Relaxed structures: Cu6TaVTe8

The amount of Sb in Cu6TaVTe8 was varied, by putting it in place of one Te atom (next to 3 Cu and 1 V) in cells of 32 and 16 atoms. In each cell the atoms and the lattice relaxed.

Sb substituting for Te (next to 3 Cu and 1 V) in Cu6TaVTe8 (P-4m2), 6.25% Sb, relaxed in r2SCAN:
32
Lattice="0 8.3941 -5.9338 0 -8.3899 -5.928 -8.385 0.0021 -5.9309" pbc="T T T"
Cu -6.286 -2.086 -14.828
Te -6.359 -4.192 -13.304
Te -6.309 0.014 -13.349
Te -6.36 4.199 -13.294
Cu -4.193 -4.185 -11.864
Te 0 -2.089 -10.371
Te -4.199 -2.023 -10.423
Te -4.202 2.04 -10.428
Te 0 2.081 -10.38
Cu -6.285 -6.282 -8.9
Ta -4.197 -4.189 -8.894
Cu -6.29 -2.101 -8.892
Cu -2.099 -2.088 -8.897
V 0 -0.001 -8.902
Cu -6.292 2.099 -8.895
Cu -2.1 2.11 -8.903
Ta -4.188 4.203 -8.896
Cu -2.095 6.291 -8.895
Te -2.026 -4.194 -7.373
Te -6.291 -0.005 -7.413
Te -2.076 0.012 -7.418
Te -2.025 4.197 -7.363
Te -2.094 8.387 -7.416
Cu -4.192 -4.187 -5.934
Cu 0 0.002 -5.92
Cu 0 8.384 -5.936
Te -4.186 -2.025 -4.492
Te -4.183 2.038 -4.497
Te 0 -2.105 -4.442
Sb 0 2.091 -4.445
V 0 -0.006 -2.966
Cu -2.093 2.097 -2.964

Sb substituting for Te (next to 3 Cu and 1 V) in Cu6TaVTe8 (P-4m2), 6.25% Sb, relaxed in PBEsol:
32
Lattice="0 8.2442 -5.825 0 -8.2422 -5.8222 -8.2279 0.001 -5.8236" pbc="T T T"
Cu -6.168 -2.051 -14.558
Te -6.152 0.013 -13.078
Te -2.093 -0.008 -13.076
Te -6.282 -4.119 -13.034
Te -6.283 4.12 -13.024
Cu -4.114 -4.112 -11.65
Te -4.119 -1.949 -10.265
Te -4.127 1.962 -10.268
Cu -6.166 -6.173 -8.74
Cu -2.055 -6.183 -8.726
Ta -4.117 -4.116 -8.735
Cu -6.173 -2.067 -8.731
Cu -2.06 -2.052 -8.734
V 0 -0.004 -8.742
Cu -6.173 2.061 -8.727
Cu -2.062 2.07 -8.742
Ta -4.111 4.127 -8.736
Cu -2.055 6.176 -8.733
Te -6.135 -0.009 -7.252
Te -2.076 0.012 -7.254
Te -1.946 -4.12 -7.211
Te -1.945 4.119 -7.2
Cu -4.113 -4.113 -5.827
Cu 0 -0.001 -5.808
Cu 0 8.233 -5.829
Te 0 -6.164 -4.396
Te 0 -2.11 -4.39
Te -4.109 -1.95 -4.441
Te -4.1 1.961 -4.445
Sb 0 2.106 -4.401
Te 0 6.147 -4.39
V 0 -0.006 -2.917

Sb substituting for Te (next to 3 Cu and 1 V) in Cu6TaVTe8 (P-4m2), 12.5% Sb, relaxed in r2SCAN:
16
Lattice="0 -0.0036 5.9466 0 -8.4255 0.005 8.325 0 0" pbc="T T T"
Cu 0 -0.005 0.014
Te 4.163 -6.365 1.428
Te 4.163 -2.033 1.437
Sb 0 -6.342 1.492
Te 0 -2.11 1.494
Cu 2.089 -6.319 2.988
Cu 6.236 -6.319 2.988
Ta 4.163 -4.198 2.964
Cu 2.086 -2.112 2.982
Cu 6.239 -2.112 2.982
V 0 -0.022 2.967
Te 2.003 -4.217 4.5
Te 6.322 -4.217 4.5
Te 2.076 -0.006 4.463
Te 6.249 -0.006 4.463
Cu 4.163 -4.199 5.941

Sb substituting for Te (next to 3 Cu and 1 V) in Cu6TaVTe8 (P-4m2), 12.5% Sb, relaxed in PBEsol:
16
Lattice="0 -0.0024 5.8472 0 -8.2837 0.0034 8.1264 0 0" pbc="T T T"
Cu 0 -0.006 0.019
Te 4.063 -6.296 1.371
Sb 0 -6.182 1.42
Te 0 -2.117 1.43
Te 4.063 -1.961 1.379
Ta 4.063 -4.125 2.909
Cu 2.034 -2.078 2.938
Cu 6.092 -2.078 2.938
V 0 -0.023 2.906
Cu 2.04 -6.212 2.951
Cu 6.086 -6.212 2.951
Te 2.07 -0.006 4.414
Te 6.056 -0.006 4.414
Te 1.905 -4.145 4.457
Te 6.222 -4.145 4.457
Cu 4.063 -4.129 5.841
